Relaxed structures from a DFT study of the reaction Cu(hfac)2* → Cu(hfac)* + hfac* on Al-terminated θ-CuAl2(001) precovered with 3.8 C2H5 per nm²

They can include metastable forms and reference structures, such as a clean host or a free molecule. Learned potentials proposed many of the starting structures, and made any amorphous part.

A slab (Al80C14Cu30H35), relaxed in rev-vdW-DF2 with the first 60 atoms held:
159
Lattice="13.5152 0 0 0 13.5152 0 0 0 25" pbc="T T F"
Al 2.275 0.068 6
Al 5.474 0.428 6
Al 13.447 2.275 6
Al 3.131 2.635 6
Al 7.681 2.771 6
Al 10.88 3.131 6
Al 5.338 4.978 6
Al 8.537 5.338 6
Al 13.087 5.474 6
Al 2.771 5.834 6
Al 10.744 7.681 6
Al 0.428 8.041 6
Al 4.978 8.177 6
Al 8.177 8.537 6
Al 2.635 10.384 6
Al 5.834 10.744 6
Al 10.384 10.88 6
Al 0.068 11.24 6
Al 8.041 13.087 6
Al 11.24 13.447 6
Cu 0 0 7.218
Cu 9.461 1.352 7.218
Cu 5.406 2.703 7.218
Cu 1.352 4.055 7.218
Cu 10.812 5.406 7.218
Cu 6.758 6.758 7.218
Cu 2.703 8.109 7.218
Cu 12.164 9.461 7.218
Cu 8.109 10.812 7.218
Cu 4.055 12.164 7.218
Al 3.987 0.924 8.435
Al 7.186 1.284 8.435
Al 11.736 1.419 8.435
Al 1.419 1.779 8.435
Al 9.393 3.627 8.435
Al 12.591 3.987 8.435
Al 3.627 4.122 8.435
Al 6.826 4.482 8.435
Al 1.284 6.33 8.435
Al 4.482 6.69 8.435
Al 9.033 6.826 8.435
Al 12.232 7.186 8.435
Al 6.69 9.033 8.435
Al 9.889 9.393 8.435
Al 0.924 9.529 8.435
Al 4.122 9.889 8.435
Al 12.096 11.736 8.435
Al 1.779 12.096 8.435
Al 6.33 12.232 8.435
Al 9.529 12.591 8.435
Cu 0 0 9.653
Cu 9.461 1.352 9.653
Cu 5.406 2.703 9.653
Cu 1.352 4.055 9.653
Cu 10.812 5.406 9.653
Cu 6.758 6.758 9.653
Cu 2.703 8.109 9.653
Cu 12.164 9.461 9.653
Cu 8.109 10.812 9.653
Cu 4.055 12.164 9.653
Al 2.315 0.129 10.78
Al 13.398 2.315 10.796
Al 7.715 2.836 10.757
Al 5.329 4.953 10.827
Al 2.776 5.805 10.812
Al 0.381 7.97 10.776
Al 4.981 8.149 10.828
Al 8.246 8.493 10.756
Al 2.61 10.394 10.816
Al 5.826 10.701 10.782
Al 10.375 10.9 10.822
Al 0.052 11.238 10.837
Al 11.224 13.45 10.802
Al 5.466 0.443 10.869
Al 3.15 2.679 10.87
Al 10.83 3.181 10.915
Al 8.591 5.381 10.911
Al 13.037 5.41 10.905
Al 10.797 7.63 10.9
Al 8.068 13.09 10.865
Cu 0.002 0.007 12.109
Cu 9.486 1.349 12.149
Cu 1.345 4.047 12.133
Cu 6.77 6.723 12.127
Cu 2.7 8.103 12.121
Cu 12.133 9.458 12.131
Cu 8.129 10.82 12.116
Cu 4.056 12.177 12.117
Cu 5.352 2.692 12.169
Cu 10.811 5.415 12.275
Al 7.205 1.3 13.04
Al 11.838 1.6 12.995
Al 1.614 1.691 12.989
Al 7.022 4.357 12.988
Al 1.081 6.415 12.976
Al 4.413 6.476 12.999
Al 9.764 9.163 12.976
Al 11.877 11.834 13.006
Al 6.358 12.279 13.006
Al 6.7 9.008 13.056
Al 0.908 9.565 13.065
Al 4.207 9.859 13.061
Al 1.777 12.076 13.079
Al 4.218 0.792 13.545
Al 3.511 3.884 13.493
Al 12.726 4.216 13.543
Al 9.292 12.656 13.52
Al 9.641 3.503 13.553
Al 8.871 6.577 13.58
Al 11.987 7.342 13.562
C 4.498 0.538 15.533
C 3.446 3.981 15.506
C 13.078 4.227 15.535
C 9.097 12.458 15.52
H 0.88 2.473 15.598
C 9.738 3.23 15.552
C 8.482 6.52 15.567
H 6.542 7.539 15.604
C 12.003 7.651 15.559
H 11.858 9.835 15.622
H 5.747 12.247 15.619
H 8.165 1.703 15.672
H 2.678 4.747 15.721
H 0.348 4.974 15.738
H 8.894 11.379 15.666
H 4.008 11.924 15.732
H 10.595 2.572 15.769
H 5.177 5.306 15.763
H 8.048 5.54 15.822
H 13.074 7.606 15.829
H 7.928 8.638 15.792
H 5.291 1.233 15.861
H 3.067 3.037 15.928
H 10.308 9.008 15.865
H 8.196 12.986 15.873
H 3.566 0.901 16.003
H 12.703 2.105 15.966
H 5.536 3.583 15.992
H 9.971 4.201 16.018
H 12.17 4.589 16.044
H 11.541 6.775 16.047
C 7.547 7.632 16.049
H 11.23 12.343 16.013
C 4.795 12.638 16.028
C 13.491 2.866 16.098
H 7.614 3.343 16.059
H 9.446 6.58 16.099
C 11.389 8.949 16.084
H 10.529 0.441 16.233
C 8.463 2.649 16.161
C 4.773 4.358 16.164
C 10.321 12.879 16.337
H 7.413 7.616 17.145
H 4.887 12.591 17.127
H 8.575 2.425 17.237
H 0.206 2.915 17.176
H 11.502 9.053 17.177
H 4.678 4.484 17.256
H 10.191 12.675 17.413
